Relaxed structures: PbFCl

The amount of O in PbFCl was varied, by putting it in place of one F atom in cells of 24 and 12 atoms. In each cell the atoms and the lattice relaxed.

PbFCl (P63/mmc), relaxed in PBE (GPAW):
{"group": "P6_3/mmc", "cell": {"a": 4.25, "c": 8.322}, "sites": [["Cl", "2a", 0, 0, 0], ["F", "2c", "1/3", "2/3", 0.25], ["Pb", "2d", "1/3", "2/3", 0.75]]}

O substituting for F in PbFCl (P63/mmc), 12.5% O, spin-polarized, relaxed in PBE (GPAW):
{"group": "P-6m2", "cell": {"a": 8.505, "c": 8.396}, "sites": [["Cl", "2h", "1/3", "2/3", 0.2588], ["Cl", "6n", 0.3253, 0.1626, 0.2494], ["F", "1f", "2/3", "1/3", 0.5], ["F", "3j", 0.5027, 0.0054, 0], ["F", "3k", 0.1667, 0.3334, 0.5], ["O", "1a", 0, 0, 0], ["Pb", "1b", 0, 0, 0.5], ["Pb", "1e", "2/3", "1/3", 0], ["Pb", "3j", 0.1659, 0.3318, 0], ["Pb", "3k", 0.0037, 0.5019, 0.5]]}

O substituting for F in PbFCl (P63/mmc), 25% O, spin-polarized, relaxed in PBE (GPAW):
12
Lattice="0 3.6126 2.0857 0 -3.6126 2.0857 17.0944 0 0" pbc="T T T"
Cl 4.321 0 0
Cl 8.553 0 0
Cl 12.815 0 0
Cl 17.047 0 0
O 2.137 -1.204 2.086
Pb 6.417 -1.204 2.086
F 10.684 -1.204 2.086
Pb 14.951 -1.204 2.086
Pb 2.137 1.204 2.086
F 6.435 1.204 2.086
Pb 10.684 1.204 2.086
F 14.933 1.204 2.086
